Relaxed structures: P41212 Ti5Si4(001) on Fm-3m Al(111)

3 cells of Ti5Si4(001) on 20 of Al(111), with [110] along [1-21]; the film is strained by +3.2% and −0.7% in the plane and −0.4% along its normal. The learned potential PET-MAD placed the film on the substrate, for up to three pairs of terminations. DFT then relaxed up to 6 Å on each side of the interface, with the rest of the substrate held and the rest of the film rigid, and the same atoms of each slab alone.

The strained slab of P41212 Ti5Si4(001) alone (48 Si and 60 Ti atoms), relaxed in r2SCAN+rVV10:
108
Lattice="0 9.7434 0 -14.0635 -4.8717 0 0 0 25.6" pbc="T T F"
Si -10.469 -1.281 7.078
Si -5.781 3.591 7.078
Si -1.093 8.462 7.078
Ti -7.869 -1.253 7.227
Ti -12.557 3.618 7.227
Ti -3.181 3.618 7.227
Si -5.321 -1.269 7.513
Si -10.009 3.603 7.513
Si -0.633 3.602 7.513
Ti -10.175 1.108 7.907
Ti -0.8 1.107 7.907
Ti -5.488 5.979 7.907
Ti -5.523 1.214 7.97
Ti -10.211 6.086 7.97
Ti -0.835 6.086 7.97
Si -12.561 -4.106 8.745
Si -7.873 0.765 8.745
Si -12.55 1.568 8.659
Si -3.175 1.568 8.659
Si -3.186 5.637 8.745
Si -7.862 6.44 8.659
Ti -12.518 -1.303 8.988
Ti -7.83 3.569 8.988
Ti -3.142 8.441 8.988
Ti -9.464 -1.291 9.514
Ti -4.776 3.581 9.514
Ti -0.088 8.453 9.514
Ti -6.509 -1.261 9.978
Ti -11.197 3.61 9.978
Ti -1.821 3.611 9.978
Si -11.098 0.631 10.267
Si -1.722 0.63 10.268
Si -6.41 5.502 10.268
Si -11.117 -3.241 10.407
Si -6.429 1.631 10.407
Si -1.741 6.503 10.407
Ti -13.467 1.203 11.031
Ti -4.092 1.203 11.031
Ti -8.779 6.075 11.031
Ti -13.492 -3.709 11.099
Ti -8.804 1.163 11.099
Ti -4.117 6.034 11.099
Si -13.848 -1.276 11.551
Si -4.473 -1.276 11.551
Si -9.161 3.595 11.551
Si -8.322 -1.28 11.786
Si -13.01 3.592 11.786
Si -3.634 3.591 11.786
Ti -11.091 -1.277 12.121
Ti -6.403 3.594 12.121
Ti -1.715 8.466 12.121
Ti -11.106 1.89 12.54
Ti -1.73 1.89 12.54
Ti -6.418 6.762 12.54
Ti -6.387 0.171 12.939
Ti -11.075 5.043 12.939
Ti -1.699 5.043 12.939
Si -12.987 0.193 13.304
Si -3.611 0.193 13.304
Si -8.299 5.065 13.304
Si -13.861 -4.683 13.5
Si -9.173 0.189 13.5
Si -4.485 5.061 13.5
Ti -13.501 -2.256 13.961
Ti -8.813 2.616 13.961
Ti -4.125 7.487 13.961
Ti -8.771 -2.289 14.059
Ti -13.459 2.583 14.059
Ti -4.083 2.583 14.059
Si -11.112 -2.705 14.623
Si -6.425 2.167 14.623
Si -1.737 7.039 14.623
Si -6.409 -1.725 14.808
Si -11.097 3.146 14.808
Si -1.721 3.147 14.808
Ti -11.149 0.204 15.155
Ti -1.773 0.204 15.155
Ti -6.461 5.076 15.155
Ti -4.798 0.207 15.563
Ti -9.486 5.079 15.563
Ti -0.11 5.079 15.563
Ti -7.839 0.243 16.015
Ti -12.527 5.115 16.015
Ti -3.151 5.115 16.015
Si -12.581 -1.83 16.287
Si -7.893 3.042 16.287
Si -3.205 7.914 16.287
Si -7.864 -2.716 16.418
Si -12.552 2.156 16.418
Si -3.176 2.156 16.418
Ti -10.204 -2.188 17.058
Ti -5.516 2.683 17.058
Ti -0.828 7.555 17.058
Ti -10.188 2.733 17.168
Ti -0.813 2.733 17.168
Ti -5.501 7.604 17.168
Si -9.912 0.271 17.655
Si -0.537 0.271 17.655
Si -5.225 5.142 17.655
Ti -12.521 0.077 17.869
Ti -3.145 0.077 17.869
Ti -7.833 4.949 17.869
Si -5.838 0.306 17.97
Si -10.525 5.178 17.97
Si -1.15 5.178 17.97
Ti -12.582 -3.115 18.445
Ti -7.894 1.757 18.445
Ti -3.206 6.629 18.445
